Relaxed point defects in Fe5Ga3Ge2 (Cmcm)

Each is one defect in a periodic cell, named by the atoms that it adds and removes. Nearby atoms may have rearranged, and its site needn't be the most stable one. Unless it was free, the lattice is the bulk crystal's, which may come from another functional.

One Fe vacancy (Fe49Ga30Ge20, net moment 2.1 μB), relaxed in r2SCAN:
99
Lattice="0 0 11.4643 -10.0547 -5.9728 0 20.1094 0 0" pbc="T T T"
Ga 10.055 -5.969 0.008
Ga 10.055 -2.028 0.247
Ga -2.013 -2.04 0.264
Ga 2.013 -2.04 0.264
Ga 6.033 -2.026 0.258
Ga 14.076 -2.026 0.258
Fe 0 -5.624 1.539
Fe -8.042 -5.602 1.57
Fe -4.026 -5.606 1.579
Fe 4.026 -5.606 1.579
Fe 8.042 -5.602 1.57
Fe -6.033 -4.13 1.589
Fe -2.01 -4.14 1.597
Fe 2.01 -4.14 1.597
Fe 6.033 -4.13 1.589
Fe 10.055 -4.131 1.595
Ge -4.02 -3.37 2.875
Ge 0 -3.368 2.862
Ge 4.02 -3.37 2.875
Ge 8.042 -3.359 2.87
Ge 12.067 -3.359 2.87
Fe -2.011 -1.9 2.869
Fe 2.011 -1.9 2.869
Fe 6.034 -1.889 2.868
Fe 10.055 -1.887 2.87
Fe 14.076 -1.889 2.868
Ge 0 -0.463 2.868
Ge 4.021 -0.46 2.864
Ge 8.042 -0.452 2.855
Ge 12.067 -0.452 2.855
Ge 16.088 -0.46 2.864
Fe 0 -5.618 4.121
Fe -6.031 -4.15 4.131
Fe 6.031 -4.15 4.131
Fe 10.055 -4.125 4.133
Fe -8.046 -5.612 4.163
Fe -4.014 -5.625 4.178
Fe 4.014 -5.625 4.178
Fe 8.046 -5.612 4.163
Fe -2.01 -4.154 4.159
Fe 2.01 -4.154 4.159
Ga 6.028 -2.053 5.469
Ga 14.081 -2.053 5.469
Ga -2.011 -2.037 5.467
Ga 2.011 -2.037 5.467
Ga 10.055 -1.966 5.575
Ga 10.055 -5.96 5.737
Ga 4.03 -0.007 5.731
Ga 8.146 -0.041 5.749
Ga 11.964 -0.041 5.749
Ga 16.079 -0.007 5.731
Ga -4.004 -3.937 5.996
Ga 0 -3.918 5.966
Ga 4.004 -3.937 5.996
Ga 8.045 -3.93 5.986
Ga 12.064 -3.93 5.986
Fe 8.047 -1.871 7.331
Fe 12.063 -1.871 7.331
Fe 0 -1.836 7.314
Fe 4.028 -1.84 7.322
Fe 16.081 -1.84 7.322
Fe 2.016 -0.36 7.304
Fe 6.064 -0.365 7.301
Fe 14.045 -0.365 7.301
Fe 18.094 -0.36 7.304
Ge -1.948 -5.522 8.51
Ge 1.948 -5.522 8.51
Ge -6.019 -5.514 8.589
Ge 6.019 -5.514 8.589
Ge 10.055 -5.511 8.605
Fe -4.004 -4.082 8.602
Fe 4.004 -4.082 8.602
Fe 8.034 -4.091 8.593
Fe 12.076 -4.091 8.593
Fe 0 -4.033 8.577
Ge -2.008 -2.592 8.6
Ge 2.008 -2.592 8.6
Ge 6.033 -2.615 8.603
Ge 10.055 -2.629 8.561
Ge 14.076 -2.615 8.603
Fe 8.056 -1.814 9.833
Fe 12.054 -1.814 9.833
Fe 0 -1.818 9.885
Fe 4.027 -1.823 9.863
Fe 16.082 -1.823 9.863
Fe 10.055 -0.351 9.85
Fe 2.014 -0.343 9.903
Fe 6.05 -0.342 9.871
Fe 14.059 -0.342 9.871
Fe 18.095 -0.343 9.903
Ga -4.016 -3.923 11.2
Ga 0 -3.927 11.187
Ga 4.016 -3.923 11.2
Ga 8.048 -3.91 11.195
Ga 12.061 -3.91 11.195
Ga -2.014 -5.952 11.438
Ga 2.014 -5.952 11.438
Ga -6.026 -5.962 11.457
Ga 6.026 -5.962 11.457

One Ga vacancy (Fe50Ga29Ge20), relaxed in r2SCAN:
99
Lattice="0 0 11.4643 -10.0547 -5.9728 0 20.1094 0 0" pbc="T T T"
Ga 4.022 0 0
Ga 8.056 0 0
Ga 12.053 0 0
Ga 16.087 0 0
Ga 6.067 -2.078 0.242
Ga 14.043 -2.078 0.242
Ga -1.921 -1.998 0.278
Ga 1.921 -1.998 0.278
Ga 10.055 -2.039 0.26
Fe -4.014 -5.625 1.549
Fe 4.014 -5.625 1.549
Fe -8.031 -5.61 1.562
Fe 0 -5.614 1.57
Fe 8.031 -5.61 1.562
Fe 10.055 -4.163 1.575
Fe -6.012 -4.149 1.608
Fe -2.01 -4.135 1.596
Fe 2.01 -4.135 1.596
Fe 6.012 -4.149 1.608
Ge 0 -0.462 2.704
Ge 8.048 -3.369 2.841
Ge 12.062 -3.369 2.841
Ge -4.016 -3.364 2.87
Ge 0 -3.369 2.874
Ge 4.016 -3.364 2.87
Fe -2.007 -1.904 2.874
Fe 2.007 -1.904 2.874
Fe 6.035 -1.892 2.861
Fe 10.055 -1.884 2.862
Fe 14.074 -1.892 2.861
Ge 4.021 -0.472 2.858
Ge 8.045 -0.454 2.865
Ge 12.065 -0.454 2.865
Ge 16.088 -0.472 2.858
Fe -8.06 -5.623 4.139
Fe -4.026 -5.611 4.142
Fe 4.026 -5.611 4.142
Fe 8.06 -5.623 4.139
Fe 10.055 -4.15 4.105
Fe -6.045 -4.145 4.132
Fe -2.008 -4.135 4.148
Fe 2.008 -4.135 4.148
Fe 6.045 -4.145 4.132
Fe 0 -5.617 4.164
Ga 10.055 -2.05 5.463
Ga -2.004 -2.03 5.476
Ga 2.004 -2.03 5.476
Ga 6.037 -2.042 5.468
Ga 14.072 -2.042 5.468
Ga 0 0 5.732
Ga 4.021 0 5.732
Ga 8.038 0 5.732
Ga 12.071 0 5.732
Ga 16.088 0 5.732
Ga -4.017 -3.931 5.996
Ga 0 -3.923 6.001
Ga 4.017 -3.931 5.996
Ga 8.05 -3.943 5.989
Ga 12.059 -3.943 5.989
Fe 4.009 -1.828 7.333
Fe 8.046 -1.838 7.316
Fe 12.063 -1.838 7.316
Fe 16.1 -1.828 7.333
Fe 6.029 -0.362 7.322
Fe 10.055 -0.356 7.3
Fe 14.081 -0.362 7.322
Fe 1.995 -0.35 7.325
Fe 18.114 -0.35 7.325
Fe 0 -1.823 7.359
Ge -6.033 -5.501 8.606
Ge -2.01 -5.519 8.599
Ge 2.01 -5.519 8.599
Ge 6.033 -5.501 8.606
Fe -4.019 -4.081 8.603
Fe 0 -4.089 8.603
Fe 4.019 -4.081 8.603
Fe 8.048 -4.069 8.591
Fe 12.062 -4.069 8.591
Ge -2.007 -2.604 8.623
Ge 2.007 -2.604 8.623
Ge 6.039 -2.609 8.595
Ge 10.055 -2.604 8.591
Ge 14.071 -2.609 8.595
Ge 10.055 -5.511 8.76
Fe 0 -1.81 9.89
Fe 4.043 -1.824 9.856
Fe 8.045 -1.838 9.868
Fe 12.065 -1.838 9.868
Fe 16.067 -1.824 9.856
Fe 2.024 -0.363 9.903
Fe 10.055 -0.359 9.894
Fe 18.086 -0.363 9.903
Fe 6.04 -0.348 9.915
Fe 14.069 -0.348 9.915
Ga 8.134 -3.975 11.187
Ga 11.976 -3.975 11.187
Ga -3.988 -3.895 11.222
Ga 0 -3.934 11.204
Ga 3.988 -3.895 11.222

One Ge vacancy (Fe50Ga30Ge19), relaxed in r2SCAN:
99
Lattice="0 0 11.4643 -10.0547 -5.9728 0 20.1094 0 0" pbc="T T T"
Ga -6.029 -5.972 0.009
Ga 6.027 -5.972 0.009
Ga 8.039 0 0.009
Ga 12.069 0 0.009
Ga -0.001 -0.032 0.056
Ga -2.01 -2.028 0.276
Ga 2.009 -2.028 0.276
Ga 6.037 -2.041 0.273
Ga 10.054 -2.05 0.282
Ga 14.071 -2.041 0.273
Fe -8.046 -5.624 1.613
Fe -4.024 -5.613 1.604
Fe -0.001 -5.609 1.585
Fe 4.023 -5.613 1.604
Fe 8.045 -5.624 1.613
Fe -6.042 -4.144 1.609
Fe -2.007 -4.138 1.592
Fe 2.006 -4.138 1.592
Fe 6.04 -4.144 1.609
Fe 10.054 -4.148 1.65
Ge -4.023 -3.374 2.873
Ge 4.022 -3.374 2.873
Ge 8.048 -3.367 2.9
Ge 12.061 -3.367 2.9
Ge -0.001 -3.33 2.868
Fe -2.043 -1.929 2.867
Fe 2.042 -1.929 2.867
Fe 6.038 -1.891 2.881
Fe 10.054 -1.881 2.882
Fe 14.07 -1.891 2.881
Ge 4.03 -0.473 2.886
Ge 8.044 -0.454 2.879
Ge 12.064 -0.454 2.879
Ge 16.078 -0.473 2.886
Ga -0.001 -0.518 3.028
Fe -6.01 -4.147 4.13
Fe -2.01 -4.136 4.146
Fe 2.009 -4.136 4.146
Fe 6.009 -4.147 4.13
Fe -8.031 -5.607 4.156
Fe -4.015 -5.631 4.208
Fe -0.001 -5.606 4.163
Fe 4.014 -5.631 4.208
Fe 8.03 -5.607 4.156
Fe 10.054 -4.166 4.164
Ga -1.901 -1.979 5.444
Ga 1.9 -1.979 5.444
Ga 6.066 -2.08 5.501
Ga 14.042 -2.08 5.501
Ga 10.054 -2.037 5.481
Ga -6.038 -5.969 5.743
Ga 6.036 -5.969 5.743
Ga 8.061 0 5.743
Ga 12.047 0 5.743
Ga 8.137 -3.98 6.018
Ga 11.971 -3.98 6.018
Ga -3.98 -3.889 5.983
Ga -0.001 -3.934 6.003
Ga 3.978 -3.889 5.983
Fe -0.001 -1.81 7.318
Fe 8.043 -1.838 7.339
Fe 12.065 -1.838 7.339
Fe 2.021 -0.362 7.307
Fe 10.054 -0.358 7.315
Fe 18.087 -0.362 7.307
Fe 6.04 -0.344 7.284
Fe 14.069 -0.344 7.284
Fe 4.041 -1.82 7.353
Fe 16.067 -1.82 7.353
Ge 10.054 -5.514 8.462
Ge -6.037 -5.501 8.601
Ge -2.01 -5.518 8.607
Ge 2.009 -5.518 8.607
Ge 6.035 -5.501 8.601
Fe -4.02 -4.079 8.602
Fe -0.001 -4.089 8.606
Fe 4.019 -4.079 8.602
Fe 8.049 -4.069 8.618
Fe 12.059 -4.069 8.618
Ge -2.006 -2.603 8.585
Ge 2.005 -2.603 8.585
Ge 6.039 -2.611 8.61
Ge 10.054 -2.604 8.616
Ge 14.069 -2.611 8.61
Fe -0.001 -1.821 9.849
Fe 4.007 -1.83 9.876
Fe 8.046 -1.841 9.894
Fe 12.062 -1.841 9.894
Fe 16.101 -1.83 9.876
Fe 6.027 -0.367 9.871
Fe 10.054 -0.357 9.906
Fe 14.081 -0.367 9.871
Fe 1.992 -0.349 9.893
Fe 18.116 -0.349 9.893
Ga -4.018 -3.935 11.21
Ga -0.001 -3.922 11.205
Ga 4.017 -3.935 11.21
Ga 8.053 -3.948 11.222
Ga 12.055 -3.948 11.222
